Relaxed structures from a DFT study of these cases:
- a 2-atom Pt cluster on bare tetragonal W2N(001), of the β-Mo2N type
- a single Pt adatom on bare tetragonal W2N(001), of the β-Mo2N type
- a 3-atom Pt cluster on bare tetragonal W2N(001), of the β-Mo2N type
- a 4-atom Pt cluster on bare tetragonal W2N(001), of the β-Mo2N type
- a 5-atom Pt cluster on bare tetragonal W2N(001), of the β-Mo2N type
- a 6-atom Pt cluster on bare tetragonal W2N(001), of the β-Mo2N type

They can include metastable forms and reference structures, such as a clean host or a free molecule. Learned potentials proposed many of the starting structures, and made any amorphous part.

A slab (N32PtW64), relaxed in PBEsol with the first 48 atoms held:
97
Lattice="12.1025 0 0 0 12.1025 0 0 0 24.8" pbc="T T F"
W 3.026 0 2
W 9.077 0 2
W 0 3.026 2
W 6.051 3.026 2
W 3.026 6.051 2
W 9.077 6.051 2
W 0 9.077 2
W 6.051 9.077 2
N 4.538 1.513 2.143
N 10.59 1.513 2.143
N 1.513 4.538 2.143
N 7.564 4.538 2.143
N 4.538 7.564 2.143
N 10.59 7.564 2.143
N 1.513 10.59 2.143
N 7.564 10.59 2.143
W 0 0 2.286
W 6.051 0 2.286
W 3.026 3.026 2.286
W 9.077 3.026 2.286
W 0 6.051 2.286
W 6.051 6.051 2.286
W 3.026 9.077 2.286
W 9.077 9.077 2.286
W 1.513 1.513 3.96
W 7.564 1.513 3.96
W 4.538 4.538 3.96
W 10.59 4.538 3.96
W 1.513 7.564 3.96
W 7.564 7.564 3.96
W 4.538 10.59 3.96
W 10.59 10.59 3.96
N 3.026 0 4.103
N 9.077 0 4.103
N 0 3.026 4.103
N 6.051 3.026 4.103
N 3.026 6.051 4.103
N 9.077 6.051 4.103
N 0 9.077 4.103
N 6.051 9.077 4.103
W 4.538 1.513 4.246
W 10.59 1.513 4.246
W 1.513 4.538 4.246
W 7.564 4.538 4.246
W 4.538 7.564 4.246
W 10.59 7.564 4.246
W 1.513 10.59 4.246
W 7.564 10.59 4.246
W 6.047 0.004 6.133
W 12.1 0.003 6.125
N 1.514 1.516 6.067
N 7.557 1.519 6.07
W 3.03 3.023 6.134
W 9.072 3.029 6.134
N 4.544 4.532 6.07
N 10.589 4.537 6.068
W 0.004 6.048 6.127
W 6.054 6.046 6.133
N 1.52 7.558 6.076
N 7.562 7.564 6.067
W 3.029 9.074 6.125
W 9.072 9.081 6.127
N 4.54 10.591 6.066
N 10.583 10.598 6.077
W 3.049 0.023 6.312
W 9.071 0.006 6.321
W 0.001 3.026 6.33
W 6.052 3.026 6.327
W 3.031 6.045 6.321
W 9.054 6.029 6.314
W 6.051 9.078 6.33
W 12.1 9.074 6.289
W 4.532 1.507 7.977
W 10.587 1.5 7.97
W 1.514 4.547 7.971
W 7.567 4.542 7.976
W 4.526 7.562 7.97
W 10.622 7.596 8.008
W 1.479 10.557 8.008
W 7.572 10.591 7.971
W 1.533 1.508 8.065
W 7.575 1.509 8.069
W 4.535 4.546 8.069
W 10.575 4.541 8.066
W 1.462 7.605 8.098
W 7.567 7.55 8.066
W 10.632 10.539 8.098
W 4.535 10.608 8.065
N 6.052 0.008 8.333
N 12.099 0.031 8.288
N 3.032 3.028 8.334
N 9.072 3.029 8.335
N 0 6.021 8.295
N 6.053 6.047 8.334
N 3.055 9.073 8.288
N 9.046 9.079 8.295
Pt 0.005 9.081 9.782

A slab (N32PtW64, net moment 0.1 μB), relaxed in r2SCAN+rVV10 with the first 48 atoms held:
97
Lattice="12.1025 0 0 0 12.1025 0 0 0 24.8" pbc="T T F"
W 3.026 0 2
W 9.077 0 2
W 0 3.026 2
W 6.051 3.026 2
W 3.026 6.051 2
W 9.077 6.051 2
W 0 9.077 2
W 6.051 9.077 2
N 4.538 1.513 2.143
N 10.59 1.513 2.143
N 1.513 4.538 2.143
N 7.564 4.538 2.143
N 4.538 7.564 2.143
N 10.59 7.564 2.143
N 1.513 10.59 2.143
N 7.564 10.59 2.143
W 0 0 2.286
W 6.051 0 2.286
W 3.026 3.026 2.286
W 9.077 3.026 2.286
W 0 6.051 2.286
W 6.051 6.051 2.286
W 3.026 9.077 2.286
W 9.077 9.077 2.286
W 1.513 1.513 3.96
W 7.564 1.513 3.96
W 4.538 4.538 3.96
W 10.59 4.538 3.96
W 1.513 7.564 3.96
W 7.564 7.564 3.96
W 4.538 10.59 3.96
W 10.59 10.59 3.96
N 3.026 0 4.103
N 9.077 0 4.103
N 0 3.026 4.103
N 6.051 3.026 4.103
N 3.026 6.051 4.103
N 9.077 6.051 4.103
N 0 9.077 4.103
N 6.051 9.077 4.103
W 4.538 1.513 4.246
W 10.59 1.513 4.246
W 1.513 4.538 4.246
W 7.564 4.538 4.246
W 4.538 7.564 4.246
W 10.59 7.564 4.246
W 1.513 10.59 4.246
W 7.564 10.59 4.246
W 0 0.003 6.124
W 6.046 0.004 6.138
N 1.513 1.514 6.072
N 7.556 1.52 6.075
W 3.03 3.021 6.138
W 9.071 3.03 6.138
N 4.546 4.53 6.076
N 10.589 4.536 6.073
W 0 6.05 6.127
W 6.055 6.046 6.138
N 1.521 7.556 6.082
N 7.562 7.563 6.073
W 3.028 9.077 6.124
W 9.076 9.077 6.126
N 4.54 10.589 6.071
N 10.582 10.598 6.082
W 3.047 0.021 6.331
W 9.071 0.008 6.333
W 0 3.026 6.35
W 6.053 3.027 6.346
W 3.033 6.045 6.333
W 9.057 6.031 6.331
W 0 9.076 6.304
W 6.051 9.077 6.349
W 4.538 1.511 7.98
W 10.591 1.5 7.971
W 7.567 4.542 7.981
W 1.516 4.552 7.971
W 4.525 7.564 7.971
W 10.619 7.593 8.002
W 1.483 10.56 8.002
W 7.578 10.593 7.971
W 1.536 1.512 8.079
W 7.576 1.502 8.082
W 10.568 4.536 8.08
W 4.527 4.55 8.083
W 7.563 7.543 8.08
W 1.458 7.611 8.106
W 10.637 10.535 8.106
W 4.539 10.611 8.079
N 12.101 0.029 8.302
N -0.001 6.018 8.308
N 3.055 9.074 8.302
N 9.045 9.075 8.307
N 6.053 0.006 8.359
N 3.034 3.026 8.359
N 9.069 3.023 8.36
N 6.05 6.043 8.36
Pt 0.003 9.08 9.812

A slab (N32PtW64), relaxed in RPBE with the first 48 atoms held:
97
Lattice="12.1025 0 0 0 12.1025 0 0 0 24.8" pbc="T T F"
W 3.026 0 2
W 9.077 0 2
W 0 3.026 2
W 6.051 3.026 2
W 3.026 6.051 2
W 9.077 6.051 2
W 0 9.077 2
W 6.051 9.077 2
N 4.538 1.513 2.143
N 10.59 1.513 2.143
N 1.513 4.538 2.143
N 7.564 4.538 2.143
N 4.538 7.564 2.143
N 10.59 7.564 2.143
N 1.513 10.59 2.143
N 7.564 10.59 2.143
W 0 0 2.286
W 6.051 0 2.286
W 3.026 3.026 2.286
W 9.077 3.026 2.286
W 0 6.051 2.286
W 6.051 6.051 2.286
W 3.026 9.077 2.286
W 9.077 9.077 2.286
W 1.513 1.513 3.96
W 7.564 1.513 3.96
W 4.538 4.538 3.96
W 10.59 4.538 3.96
W 1.513 7.564 3.96
W 7.564 7.564 3.96
W 4.538 10.59 3.96
W 10.59 10.59 3.96
N 3.026 0 4.103
N 9.077 0 4.103
N 0 3.026 4.103
N 6.051 3.026 4.103
N 3.026 6.051 4.103
N 9.077 6.051 4.103
N 0 9.077 4.103
N 6.051 9.077 4.103
W 4.538 1.513 4.246
W 10.59 1.513 4.246
W 1.513 4.538 4.246
W 7.564 4.538 4.246
W 4.538 7.564 4.246
W 10.59 7.564 4.246
W 1.513 10.59 4.246
W 7.564 10.59 4.246
N 1.513 1.514 6.131
N 7.559 1.518 6.135
N 4.544 4.533 6.135
N 10.59 4.537 6.132
N 1.52 7.558 6.14
N 7.563 7.564 6.132
N 4.54 10.59 6.131
N 10.584 10.596 6.14
W 0 0 6.211
W 6.05 0.003 6.212
W 3.029 3.024 6.212
W 9.074 3.028 6.212
W 6.053 6.048 6.212
W 0.001 6.052 6.212
W 3.026 9.077 6.211
W 9.078 9.078 6.212
W 3.047 0.021 6.399
W 9.073 0.006 6.408
W 0 3.026 6.418
W 6.052 3.026 6.417
W 3.031 6.047 6.408
W 9.057 6.031 6.399
W 0 9.077 6.376
W 6.051 9.077 6.418
W 4.535 1.509 8.09
W 10.589 1.506 8.086
W 1.515 4.546 8.086
W 7.569 4.544 8.091
W 4.532 7.563 8.086
W 10.627 7.601 8.121
W 1.477 10.553 8.122
W 7.572 10.592 8.086
W 1.534 1.517 8.172
W 7.573 1.504 8.176
W 4.53 4.547 8.176
W 10.57 4.535 8.172
W 7.56 7.544 8.172
W 1.46 7.615 8.208
W 10.641 10.536 8.208
W 4.543 10.611 8.172
N 0 0.035 8.439
N 0 6.016 8.441
N 3.061 9.076 8.439
N 9.041 9.077 8.44
N 6.052 0.009 8.493
N 3.035 3.026 8.493
N 9.068 3.025 8.493
N 6.051 6.042 8.493
Pt 0.002 9.08 9.997

A slab (N32Pt2W64), relaxed in PBEsol with the first 48 atoms held:
98
Lattice="12.1025 0 0 0 12.1025 0 0 0 24.8" pbc="T T F"
W 3.026 0 2
W 9.077 0 2
W 0 3.026 2
W 6.051 3.026 2
W 3.026 6.051 2
W 9.077 6.051 2
W 0 9.077 2
W 6.051 9.077 2
N 4.538 1.513 2.143
N 10.59 1.513 2.143
N 1.513 4.538 2.143
N 7.564 4.538 2.143
N 4.538 7.564 2.143
N 10.59 7.564 2.143
N 1.513 10.59 2.143
N 7.564 10.59 2.143
W 0 0 2.286
W 6.051 0 2.286
W 3.026 3.026 2.286
W 9.077 3.026 2.286
W 0 6.051 2.286
W 6.051 6.051 2.286
W 3.026 9.077 2.286
W 9.077 9.077 2.286
W 1.513 1.513 3.96
W 7.564 1.513 3.96
W 4.538 4.538 3.96
W 10.59 4.538 3.96
W 1.513 7.564 3.96
W 7.564 7.564 3.96
W 4.538 10.59 3.96
W 10.59 10.59 3.96
N 3.026 0 4.103
N 9.077 0 4.103
N 0 3.026 4.103
N 6.051 3.026 4.103
N 3.026 6.051 4.103
N 9.077 6.051 4.103
N 0 9.077 4.103
N 6.051 9.077 4.103
W 4.538 1.513 4.246
W 10.59 1.513 4.246
W 1.513 4.538 4.246
W 7.564 4.538 4.246
W 4.538 7.564 4.246
W 10.59 7.564 4.246
W 1.513 10.59 4.246
W 7.564 10.59 4.246
N 1.513 1.51 6.07
N 7.558 1.497 6.114
W 9.097 3.041 6.115
W 2.985 3.06 6.065
N 4.539 4.543 6.052
N 10.593 4.535 6.063
W 0.004 6.048 6.104
W 6.055 6.056 6.124
N 7.584 7.549 6.063
N 1.51 7.562 6.064
W 9.121 9.043 6.107
W 3.013 9.056 6.119
N 4.567 10.57 6.087
N 10.585 10.594 6.069
W 12.1 12.1 6.133
W 0.006 3.031 6.312
W 6.093 3.029 6.321
W 3.026 6.044 6.315
W 9.1 6.054 6.313
W 6.041 9.032 6.3
W 12.088 9.055 6.316
W 3.012 12.056 6.293
W 6.042 12.082 6.295
W 9.063 0.012 6.357
W 10.609 1.498 7.967
W 4.366 1.686 8.039
W 4.595 4.546 8.045
W 1.503 4.553 7.956
W 7.564 4.557 7.956
W 10.616 7.548 7.969
W 4.546 7.565 7.967
W 7.67 10.451 7.978
W 1.537 10.619 8.009
W 1.545 1.409 8.086
W 7.733 1.751 8.138
W 10.63 4.562 8.056
W 1.472 7.515 8.058
W 7.566 7.561 8.056
W 4.346 10.438 8.106
W 10.598 10.577 8.065
N 2.937 3.135 8.249
N 12.095 6.045 8.349
N 6.064 6.061 8.328
N 2.908 8.948 8.333
N 12.068 12.095 8.322
N 9.193 3.128 8.382
N 9.18 8.985 8.362
N 6.063 11.449 8.399
Pt 6.032 0.84 9.744
Pt 3.252 0.076 9.754

A slab (N32Pt2W64), relaxed in PBEsol with the first 48 atoms held:
98
Lattice="12.1025 0 0 0 12.1025 0 0 0 24.8" pbc="T T F"
W 3.026 0 2
W 9.077 0 2
W 0 3.026 2
W 6.051 3.026 2
W 3.026 6.051 2
W 9.077 6.051 2
W 0 9.077 2
W 6.051 9.077 2
N 4.538 1.513 2.143
N 10.59 1.513 2.143
N 1.513 4.538 2.143
N 7.564 4.538 2.143
N 4.538 7.564 2.143
N 10.59 7.564 2.143
N 1.513 10.59 2.143
N 7.564 10.59 2.143
W 0 0 2.286
W 6.051 0 2.286
W 3.026 3.026 2.286
W 9.077 3.026 2.286
W 0 6.051 2.286
W 6.051 6.051 2.286
W 3.026 9.077 2.286
W 9.077 9.077 2.286
W 1.513 1.513 3.96
W 7.564 1.513 3.96
W 4.538 4.538 3.96
W 10.59 4.538 3.96
W 1.513 7.564 3.96
W 7.564 7.564 3.96
W 4.538 10.59 3.96
W 10.59 10.59 3.96
N 3.026 0 4.103
N 9.077 0 4.103
N 0 3.026 4.103
N 6.051 3.026 4.103
N 3.026 6.051 4.103
N 9.077 6.051 4.103
N 0 9.077 4.103
N 6.051 9.077 4.103
W 4.538 1.513 4.246
W 10.59 1.513 4.246
W 1.513 4.538 4.246
W 7.564 4.538 4.246
W 4.538 7.564 4.246
W 10.59 7.564 4.246
W 1.513 10.59 4.246
W 7.564 10.59 4.246
N 1.496 1.514 6.089
N 7.557 1.505 6.072
W 9.08 3.007 6.118
N 4.514 4.538 6.1
N 10.584 4.553 6.052
W 6.07 6.073 6.11
W 12.092 6.084 6.098
N 1.511 7.566 6.062
N 7.557 7.577 6.065
W 3.025 9.072 6.131
W 9.089 9.081 6.119
N 4.524 10.591 6.054
N 10.599 10.58 6.061
W 0.013 12.093 6.121
W 6.093 12.056 6.074
W 2.995 3.018 6.189
W 2.979 -0.001 6.338
W 6.016 3.03 6.295
W 12.062 3.032 6.3
W 3.028 6.04 6.334
W 9.104 6.097 6.298
W 0.001 9.078 6.327
W 6.068 9.1 6.318
W 9.077 12.09 6.306
W 10.54 1.497 7.944
W 4.654 1.428 8.005
W 7.569 4.508 7.991
W 10.533 4.586 8.041
W 4.53 7.576 7.953
W 10.588 7.564 7.974
W 1.522 10.58 7.97
W 4.511 10.607 8.047
W 7.573 10.595 7.968
W 7.567 1.62 8.094
W 1.361 4.471 8.08
W 4.742 4.727 8.125
W 1.532 7.563 8.059
W 7.621 7.607 8.059
W 10.559 10.596 8.057
W 1.31 1.521 8.155
N 9.135 3.035 8.307
N 12.079 6.095 8.307
N 6.157 6.191 8.333
N 3.032 9.082 8.344
N 9.104 9.094 8.341
N 6.115 12.04 8.258
N 12.064 12.041 8.336
N 1.312 3.043 9.394
Pt 3.334 3.022 9.455
Pt 5.96 3.015 9.706

A slab (N32Pt2W64), relaxed in r2SCAN+rVV10 with the first 48 atoms held:
98
Lattice="12.1025 0 0 0 12.1025 0 0 0 24.8" pbc="T T F"
W 3.026 0 2
W 9.077 0 2
W 0 3.026 2
W 6.051 3.026 2
W 3.026 6.051 2
W 9.077 6.051 2
W 0 9.077 2
W 6.051 9.077 2
N 4.538 1.513 2.143
N 10.59 1.513 2.143
N 1.513 4.538 2.143
N 7.564 4.538 2.143
N 4.538 7.564 2.143
N 10.59 7.564 2.143
N 1.513 10.59 2.143
N 7.564 10.59 2.143
W 0 0 2.286
W 6.051 0 2.286
W 3.026 3.026 2.286
W 9.077 3.026 2.286
W 0 6.051 2.286
W 6.051 6.051 2.286
W 3.026 9.077 2.286
W 9.077 9.077 2.286
W 1.513 1.513 3.96
W 7.564 1.513 3.96
W 4.538 4.538 3.96
W 10.59 4.538 3.96
W 1.513 7.564 3.96
W 7.564 7.564 3.96
W 4.538 10.59 3.96
W 10.59 10.59 3.96
N 3.026 0 4.103
N 9.077 0 4.103
N 0 3.026 4.103
N 6.051 3.026 4.103
N 3.026 6.051 4.103
N 9.077 6.051 4.103
N 0 9.077 4.103
N 6.051 9.077 4.103
W 4.538 1.513 4.246
W 10.59 1.513 4.246
W 1.513 4.538 4.246
W 7.564 4.538 4.246
W 4.538 7.564 4.246
W 10.59 7.564 4.246
W 1.513 10.59 4.246
W 7.564 10.59 4.246
N 1.513 1.515 6.075
N 7.555 1.496 6.115
W 9.094 3.043 6.116
W 2.99 3.057 6.056
N 4.538 4.544 6.056
N 10.589 4.534 6.069
W 0.005 6.048 6.112
W 6.051 6.056 6.129
N 7.582 7.549 6.069
N 1.511 7.564 6.073
W 9.119 9.043 6.112
W 3.014 9.056 6.126
N 4.573 10.572 6.093
N 10.586 10.597 6.076
W -0.001 12.099 6.139
W 0.011 3.038 6.328
W 6.092 3.026 6.337
W 3.023 6.04 6.333
W 9.105 6.061 6.33
W 6.029 9.024 6.316
W 12.081 9.051 6.336
W 3.006 12.051 6.309
W 6.042 12.084 6.285
W 9.057 0.01 6.376
W 10.613 1.494 7.963
W 4.364 1.685 8.046
W 1.506 4.548 7.96
W 7.561 4.564 7.954
W 10.609 7.548 7.974
W 4.548 7.567 7.972
W 7.665 10.452 7.98
W 1.526 10.617 8.007
W 1.534 1.387 8.098
W 7.743 1.771 8.148
W 4.605 4.541 8.058
W 10.637 4.565 8.069
W 1.466 7.507 8.072
W 7.554 7.567 8.071
W 4.319 10.43 8.117
W 10.588 10.578 8.081
N 2.932 3.128 8.247
N 9.205 3.139 8.404
N 12.092 6.044 8.381
N 6.06 6.062 8.353
N 2.89 8.937 8.365
N 9.177 8.981 8.388
N 6.046 11.436 8.391
N 12.056 12.086 8.351
Pt 6.057 0.842 9.742
Pt 3.259 0.079 9.786

A slab (N32Pt2W64), relaxed in RPBE with the first 48 atoms held:
98
Lattice="12.1025 0 0 0 12.1025 0 0 0 24.8" pbc="T T F"
W 3.026 0 2
W 9.077 0 2
W 0 3.026 2
W 6.051 3.026 2
W 3.026 6.051 2
W 9.077 6.051 2
W 0 9.077 2
W 6.051 9.077 2
N 4.538 1.513 2.143
N 10.59 1.513 2.143
N 1.513 4.538 2.143
N 7.564 4.538 2.143
N 4.538 7.564 2.143
N 10.59 7.564 2.143
N 1.513 10.59 2.143
N 7.564 10.59 2.143
W 0 0 2.286
W 6.051 0 2.286
W 3.026 3.026 2.286
W 9.077 3.026 2.286
W 0 6.051 2.286
W 6.051 6.051 2.286
W 3.026 9.077 2.286
W 9.077 9.077 2.286
W 1.513 1.513 3.96
W 7.564 1.513 3.96
W 4.538 4.538 3.96
W 10.59 4.538 3.96
W 1.513 7.564 3.96
W 7.564 7.564 3.96
W 4.538 10.59 3.96
W 10.59 10.59 3.96
N 3.026 0 4.103
N 9.077 0 4.103
N 0 3.026 4.103
N 6.051 3.026 4.103
N 3.026 6.051 4.103
N 9.077 6.051 4.103
N 0 9.077 4.103
N 6.051 9.077 4.103
W 4.538 1.513 4.246
W 10.59 1.513 4.246
W 1.513 4.538 4.246
W 7.564 4.538 4.246
W 4.538 7.564 4.246
W 10.59 7.564 4.246
W 1.513 10.59 4.246
W 7.564 10.59 4.246
N 1.506 1.519 6.133
N 7.572 1.503 6.133
N 4.531 4.545 6.132
N 10.585 4.541 6.131
N 1.51 7.569 6.132
N 7.568 7.558 6.131
N 4.547 10.582 6.133
N 10.595 10.585 6.131
W 0.002 0.001 6.212
W 3.021 3.03 6.193
W 9.074 3.022 6.213
W 6.05 6.048 6.212
W 12.098 6.057 6.206
W 3.029 9.079 6.215
W 9.082 9.071 6.207
W 6.056 12.098 6.188
W 0 3.033 6.411
W 6.078 3.051 6.356
W 3.018 6.051 6.412
W 9.098 6.071 6.403
W 6.061 9.076 6.412
W 12.082 9.055 6.404
W 2.999 12.074 6.357
W 9.078 12.093 6.411
W 10.59 1.512 8.082
W 1.516 4.533 8.085
W 7.524 4.5 8.12
W 4.54 7.564 8.083
W 10.591 7.564 8.092
W 1.548 10.628 8.121
W 7.558 10.595 8.085
W 1.565 1.429 8.2
W 4.538 1.511 8.166
W 7.523 1.6 8.202
W 4.623 4.485 8.2
W 10.604 4.548 8.17
W 1.505 7.549 8.17
W 7.575 7.577 8.17
W 4.449 10.631 8.201
W 10.575 10.58 8.17
N 2.987 3.063 8.381
N 6.089 12.064 8.371
N 9.117 3.038 8.454
N 6.06 6.088 8.452
N 12.093 6.061 8.501
N 3.013 9.036 8.457
N 9.088 9.066 8.5
N 12.065 12.093 8.453
Pt 3.069 0.038 9.992
Pt 6.015 2.982 9.991

A slab (N32Pt3W64), relaxed in PBEsol with the first 48 atoms held:
99
Lattice="12.1025 0 0 0 12.1025 0 0 0 24.8" pbc="T T F"
W 3.026 0 2
W 9.077 0 2
W 0 3.026 2
W 6.051 3.026 2
W 3.026 6.051 2
W 9.077 6.051 2
W 0 9.077 2
W 6.051 9.077 2
N 4.538 1.513 2.143
N 10.59 1.513 2.143
N 1.513 4.538 2.143
N 7.564 4.538 2.143
N 4.538 7.564 2.143
N 10.59 7.564 2.143
N 1.513 10.59 2.143
N 7.564 10.59 2.143
W 0 0 2.286
W 6.051 0 2.286
W 3.026 3.026 2.286
W 9.077 3.026 2.286
W 0 6.051 2.286
W 6.051 6.051 2.286
W 3.026 9.077 2.286
W 9.077 9.077 2.286
W 1.513 1.513 3.96
W 7.564 1.513 3.96
W 4.538 4.538 3.96
W 10.59 4.538 3.96
W 1.513 7.564 3.96
W 7.564 7.564 3.96
W 4.538 10.59 3.96
W 10.59 10.59 3.96
N 3.026 0 4.103
N 9.077 0 4.103
N 0 3.026 4.103
N 6.051 3.026 4.103
N 3.026 6.051 4.103
N 9.077 6.051 4.103
N 0 9.077 4.103
N 6.051 9.077 4.103
W 4.538 1.513 4.246
W 10.59 1.513 4.246
W 1.513 4.538 4.246
W 7.564 4.538 4.246
W 4.538 7.564 4.246
W 10.59 7.564 4.246
W 1.513 10.59 4.246
W 7.564 10.59 4.246
W 6.063 -0.001 6.121
N 1.516 1.508 6.061
N 7.572 1.51 6.071
W 3.022 3.034 6.11
W 9.076 3.027 6.112
N 4.533 4.544 6.071
N 10.592 4.53 6.071
W 0.001 6.039 6.121
W 6.048 6.054 6.127
N 1.508 7.566 6.063
N 7.559 7.569 6.071
W 3.023 9.08 6.127
W 9.069 9.081 6.11
N 4.536 10.594 6.063
N 10.594 10.586 6.061
W 0.005 12.098 6.131
W 0.004 3.017 6.321
W 6.04 3.013 6.282
W 3.025 6.061 6.322
W 9.089 6.063 6.282
W 0.042 9.118 6.303
W 6.042 9.078 6.322
W 2.985 12.061 6.303
W 9.086 12.099 6.321
W 4.518 1.507 7.996
W 10.579 1.523 7.974
W 1.516 4.532 7.965
W 4.541 7.561 7.975
W 10.595 7.585 7.996
W 1.516 10.587 7.98
W 7.57 10.586 7.965
W 1.496 1.495 8.056
W 7.478 1.527 8.094
W 4.594 4.482 8.093
W 10.576 4.624 8.094
W 7.622 7.51 8.093
W 1.522 7.576 8.057
W 4.527 10.581 8.057
W 10.607 10.606 8.056
N 9.127 2.976 8.246
W 7.577 4.525 8.193
N 2.982 3.025 8.268
N 0.051 6.064 8.289
N 6.004 6.099 8.281
N 3.017 9.086 8.343
N 9.078 9.12 8.269
N 0.011 12.092 8.346
N 6.04 12.052 8.289
Pt 5.927 2.901 9.732
Pt 9.201 6.175 9.732
Pt 7.61 4.492 10.722

A slab (N32Pt3W64), relaxed in PBEsol with the first 48 atoms held:
99
Lattice="12.1025 0 0 0 12.1025 0 0 0 24.8" pbc="T T F"
W 3.026 0 2
W 9.077 0 2
W 0 3.026 2
W 6.051 3.026 2
W 3.026 6.051 2
W 9.077 6.051 2
W 0 9.077 2
W 6.051 9.077 2
N 4.538 1.513 2.143
N 10.59 1.513 2.143
N 1.513 4.538 2.143
N 7.564 4.538 2.143
N 4.538 7.564 2.143
N 10.59 7.564 2.143
N 1.513 10.59 2.143
N 7.564 10.59 2.143
W 0 0 2.286
W 6.051 0 2.286
W 3.026 3.026 2.286
W 9.077 3.026 2.286
W 0 6.051 2.286
W 6.051 6.051 2.286
W 3.026 9.077 2.286
W 9.077 9.077 2.286
W 1.513 1.513 3.96
W 7.564 1.513 3.96
W 4.538 4.538 3.96
W 10.59 4.538 3.96
W 1.513 7.564 3.96
W 7.564 7.564 3.96
W 4.538 10.59 3.96
W 10.59 10.59 3.96
N 3.026 0 4.103
N 9.077 0 4.103
N 0 3.026 4.103
N 6.051 3.026 4.103
N 3.026 6.051 4.103
N 9.077 6.051 4.103
N 0 9.077 4.103
N 6.051 9.077 4.103
W 4.538 1.513 4.246
W 10.59 1.513 4.246
W 1.513 4.538 4.246
W 7.564 4.538 4.246
W 4.538 7.564 4.246
W 10.59 7.564 4.246
W 1.513 10.59 4.246
W 7.564 10.59 4.246
W 9.037 9.11 5.947
N 1.528 1.503 6.064
N 7.56 1.507 6.063
W 3.072 3 6.105
W 9.068 2.994 6.134
N 4.539 4.545 6.072
N 10.617 4.517 6.1
W 6.053 6.048 6.138
N 1.503 7.54 6.099
N 7.562 7.57 6.06
W 3.047 9.105 6.113
N 4.536 10.588 6.063
N 10.581 10.588 6.089
W 6.053 12.101 6.102
W 12.101 12.1 6.14
W 6.041 2.999 6.315
W 12.088 2.978 6.309
W 0.007 6.011 6.326
W 9.049 5.984 6.283
W 0.054 9.084 6.322
W 6.056 9.077 6.299
W 3.044 12.101 6.314
W 9.099 12.099 6.325
W 3.007 6.053 6.35
W 7.54 10.597 7.929
W 4.563 1.494 7.964
W 10.598 1.493 7.974
W 1.637 4.404 7.992
W 7.563 4.563 8.016
W 4.574 7.548 7.963
W 10.406 7.777 8.004
N 8.943 9.174 8.025
W 1.526 10.608 7.965
W 1.536 1.511 8.054
W 7.532 1.465 8.057
W 10.342 4.405 8.117
W 4.551 4.513 8.066
W 7.572 7.429 8.078
W 1.735 7.79 8.108
W 4.603 10.61 8.055
W 10.749 10.6 8.159
N 6.044 0.008 8.345
N 5.999 6.029 8.338
N 0.048 0.045 8.355
N 3.136 2.933 8.376
N 8.954 2.895 8.357
N 3.161 9.191 8.38
N 12.099 5.286 8.471
Pt 0.054 6.878 9.694
Pt 9.309 6.211 9.757
Pt 10.876 9.075 10.203

A slab (N32Pt3W64), relaxed in PBEsol with the first 48 atoms held:
99
Lattice="12.1025 0 0 0 12.1025 0 0 0 24.8" pbc="T T F"
W 3.026 0 2
W 9.077 0 2
W 0 3.026 2
W 6.051 3.026 2
W 3.026 6.051 2
W 9.077 6.051 2
W 0 9.077 2
W 6.051 9.077 2
N 4.538 1.513 2.143
N 10.59 1.513 2.143
N 1.513 4.538 2.143
N 7.564 4.538 2.143
N 4.538 7.564 2.143
N 10.59 7.564 2.143
N 1.513 10.59 2.143
N 7.564 10.59 2.143
W 0 0 2.286
W 6.051 0 2.286
W 3.026 3.026 2.286
W 9.077 3.026 2.286
W 0 6.051 2.286
W 6.051 6.051 2.286
W 3.026 9.077 2.286
W 9.077 9.077 2.286
W 1.513 1.513 3.96
W 7.564 1.513 3.96
W 4.538 4.538 3.96
W 10.59 4.538 3.96
W 1.513 7.564 3.96
W 7.564 7.564 3.96
W 4.538 10.59 3.96
W 10.59 10.59 3.96
N 3.026 0 4.103
N 9.077 0 4.103
N 0 3.026 4.103
N 6.051 3.026 4.103
N 3.026 6.051 4.103
N 9.077 6.051 4.103
N 0 9.077 4.103
N 6.051 9.077 4.103
W 4.538 1.513 4.246
W 10.59 1.513 4.246
W 1.513 4.538 4.246
W 7.564 4.538 4.246
W 4.538 7.564 4.246
W 10.59 7.564 4.246
W 1.513 10.59 4.246
W 7.564 10.59 4.246
N 7.575 1.509 6.048
N 1.516 7.55 6.049
W 0.008 0.006 6.116
W 6.032 0.005 6.116
N 1.51 1.516 6.058
W 3.02 3.035 6.118
W 9.119 3.015 6.097
N 4.54 4.526 6.087
N 10.596 4.525 6.072
W 0 6.034 6.124
N 7.561 7.55 6.101
W 2.986 9.116 6.071
W 9.111 9.095 6.103
N 4.528 10.588 6.071
N 10.601 10.59 6.062
W 6.049 6.017 6.208
W 9.121 0.039 6.299
W 0.008 3.014 6.321
W 6.031 2.971 6.295
W 3.011 6.003 6.337
W 9.07 6.06 6.297
W 6.035 9.043 6.28
W 0.035 9.107 6.306
W 3.013 12.101 6.308
W 4.514 1.456 7.948
W 7.582 1.475 8.04
W 10.586 1.507 7.975
W 1.486 4.536 7.969
W 10.572 7.537 7.997
W 1.514 7.556 8.041
W 4.468 7.676 7.997
W 1.523 10.587 7.968
W 7.536 10.571 7.986
W 1.514 1.487 8.053
W 10.561 4.634 8.099
W 7.762 7.781 8.125
W 4.648 10.578 8.094
W 10.65 10.656 8.053
W 4.541 4.333 8.154
W 7.503 4.343 8.175
N 0.035 0.024 8.346
N 6.058 0.045 8.304
N 2.969 2.981 8.334
N 9.145 2.97 8.273
N 0.042 6.063 8.316
N 2.971 9.13 8.264
N 9.226 9.216 8.298
N 6.021 4.273 9.421
Pt 6.044 6.318 9.453
Pt 8.953 6.053 9.683
Pt 6.038 8.975 9.718
